Relaxed structures from a DFT study of an adatom of S on free-standing monolayer 2H-WSe2

They can include metastable forms and reference structures, such as a clean host or a free molecule. Learned potentials proposed many of the starting structures, and made any amorphous part.

A slab (SSe72W36, charge -1, net moment 1 μB), relaxed in rev-vdW-DF2:
109
Lattice="19.8263 0 0 -9.9132 17.1701 0 0 0 19" pbc="T T F"
Se -0.001 1.905 6.733
Se 3.304 1.905 6.731
Se 6.61 1.908 6.737
Se 9.914 1.907 6.743
Se 13.217 1.907 6.744
Se 16.521 1.908 6.74
Se -1.651 4.772 6.741
Se 1.652 4.766 6.742
Se 4.954 4.772 6.739
Se 8.261 4.77 6.742
Se 11.566 4.769 6.745
Se 14.87 4.77 6.744
Se -3.303 7.632 6.745
Se 0.001 7.632 6.746
Se 3.304 7.633 6.746
Se 6.607 7.633 6.745
Se 9.913 7.631 6.743
Se 13.218 7.631 6.743
Se -4.954 10.494 6.74
Se -1.65 10.493 6.745
Se 1.652 10.493 6.748
Se 4.955 10.493 6.746
Se 8.258 10.494 6.74
Se 11.565 10.492 6.738
Se -6.612 13.356 6.732
Se -3.307 13.356 6.741
Se 0.001 13.353 6.746
Se 3.304 13.354 6.746
Se 6.612 13.357 6.742
Se 9.916 13.356 6.732
Se -8.261 16.216 6.683
Se -4.96 16.218 6.731
Se -1.652 16.213 6.739
Se 1.653 16.214 6.745
Se 4.956 16.213 6.741
Se 8.263 16.219 6.733
W 6.611 0.002 8.416
W 16.519 0.002 8.419
W 1.652 2.854 8.415
W 4.96 2.863 8.416
W 8.26 2.862 8.421
W 11.565 2.861 8.425
W 14.87 2.862 8.423
W 18.171 2.863 8.418
W -3.302 5.723 8.424
W 0.001 5.722 8.424
W 3.303 5.722 8.423
W 6.607 5.723 8.423
W 9.913 5.724 8.424
W 13.218 5.724 8.425
W -4.956 8.588 8.424
W -1.651 8.586 8.427
W 1.652 8.586 8.428
W 4.956 8.586 8.426
W 8.261 8.588 8.423
W 11.565 8.586 8.422
W -6.609 11.443 8.417
W -3.305 11.449 8.423
W 0 11.447 8.427
W 3.304 11.447 8.428
W 6.609 11.449 8.424
W 9.913 11.443 8.417
W -8.261 14.34 8.403
W -4.964 14.313 8.414
W -1.654 14.308 8.423
W 1.652 14.308 8.427
W 4.959 14.308 8.424
W 8.268 14.313 8.416
W -9.885 17.155 8.405
W -6.636 17.155 8.403
W -0.002 17.168 8.423
W 3.306 17.168 8.424
Se 0.002 1.895 10.098
Se 3.304 1.895 10.097
Se 6.605 1.906 10.098
Se 9.91 1.908 10.104
Se 13.219 1.908 10.105
Se 16.525 1.906 10.101
Se -1.649 4.765 10.104
Se 1.653 4.757 10.101
Se 4.954 4.765 10.103
Se 8.26 4.768 10.104
Se 11.565 4.77 10.105
Se 14.87 4.768 10.105
Se -3.305 7.631 10.105
Se 0 7.629 10.107
Se 3.304 7.628 10.107
Se 6.609 7.631 10.104
Se 9.914 7.633 10.104
Se 13.216 7.633 10.104
Se -4.959 10.499 10.103
Se -1.655 10.495 10.107
Se 1.652 10.493 10.109
Se 4.959 10.495 10.107
Se 8.264 10.498 10.104
Se 11.566 10.497 10.099
Se -6.619 13.362 10.097
Se -3.316 13.361 10.1
Se -0.003 13.356 10.107
Se 3.307 13.356 10.108
Se 6.62 13.361 10.102
Se 9.924 13.362 10.098
Se -8.261 16.217 10.119
Se -4.969 16.221 10.097
Se -1.659 16.216 10.103
Se 1.652 16.217 10.105
Se 4.962 16.216 10.105
Se 8.273 16.222 10.099
S -8.258 16.212 12.317

A slab (SSe72W36, charge -2), relaxed in rev-vdW-DF2:
109
Lattice="19.8263 0 0 -9.9132 17.1701 0 0 0 19" pbc="T T F"
Se 8.261 16.216 6.55
Se 0 1.877 6.703
Se 3.306 1.909 6.681
Se 6.608 1.906 6.684
Se 9.914 1.906 6.684
Se 13.216 1.909 6.681
Se 16.522 1.877 6.703
Se -1.652 4.752 6.685
Se 1.645 4.767 6.681
Se 4.954 4.77 6.684
Se 8.261 4.77 6.684
Se 11.568 4.77 6.684
Se 14.877 4.767 6.681
Se -3.303 7.628 6.686
Se -0.001 7.628 6.686
Se 3.303 7.632 6.685
Se 6.607 7.633 6.684
Se 9.915 7.633 6.684
Se 13.219 7.632 6.685
Se -4.958 10.495 6.686
Se -1.652 10.493 6.684
Se 1.654 10.495 6.686
Se 4.956 10.5 6.681
Se 8.261 10.491 6.68
Se 11.566 10.5 6.681
Se -6.624 13.363 6.685
Se -3.307 13.355 6.686
Se 0.003 13.355 6.686
Se 3.32 13.363 6.685
Se 6.635 13.37 6.703
Se 9.887 13.37 6.703
Se -8.288 16.231 6.703
Se -4.962 16.212 6.681
Se -1.652 16.215 6.685
Se 1.658 16.212 6.681
Se 4.983 16.231 6.703
W 3.318 0.013 8.365
W 13.205 0.013 8.365
W 1.67 2.867 8.365
W 4.956 2.861 8.363
W 8.261 2.86 8.363
W 11.566 2.861 8.363
W 14.852 2.866 8.365
W 18.174 2.851 8.368
W -3.299 5.718 8.365
W -0.005 5.718 8.365
W 3.298 5.722 8.363
W 6.608 5.724 8.363
W 9.914 5.724 8.363
W 13.224 5.722 8.363
W -4.956 8.586 8.364
W -1.652 8.586 8.365
W 1.651 8.586 8.364
W 4.954 8.591 8.363
W 8.261 8.586 8.363
W 11.568 8.591 8.363
W -3.304 11.446 8.365
W -0.001 11.446 8.365
W 6.614 11.429 8.365
W 9.908 11.429 8.365
W -6.611 11.454 8.365
W 3.306 11.454 8.365
W -4.964 14.307 8.365
W -1.652 14.307 8.364
W 1.659 14.307 8.365
W 4.966 14.314 8.368
W 11.556 14.314 8.368
W 8.261 14.437 8.37
W 6.72 17.106 8.37
W 9.802 17.106 8.37
W -3.309 17.165 8.363
W 0.004 17.165 8.363
Se 0.003 1.883 10.043
Se 3.306 1.909 10.048
Se 6.608 1.907 10.043
Se 9.914 1.907 10.043
Se 13.215 1.909 10.048
Se 16.519 1.883 10.043
Se -1.652 4.753 10.049
Se 1.647 4.766 10.049
Se 4.955 4.769 10.043
Se 8.261 4.77 10.042
Se 11.567 4.769 10.043
Se 14.875 4.766 10.049
Se -3.303 7.628 10.044
Se -0.001 7.628 10.044
Se 3.304 7.631 10.042
Se 6.609 7.633 10.043
Se 9.913 7.633 10.043
Se 13.218 7.631 10.042
Se -4.959 10.495 10.044
Se -1.652 10.493 10.045
Se 1.654 10.495 10.044
Se 4.957 10.499 10.049
Se 8.261 10.49 10.048
Se 11.565 10.499 10.049
Se -6.623 13.363 10.049
Se -3.307 13.355 10.044
Se 0.003 13.355 10.044
Se 3.319 13.363 10.049
Se 6.631 13.365 10.043
Se 9.891 13.365 10.043
Se -8.281 16.231 10.043
Se -4.962 16.213 10.049
Se -1.652 16.216 10.042
Se 1.658 16.213 10.049
Se 4.976 16.231 10.043
Se 8.261 16.216 10.212
S 8.261 16.217 12.45
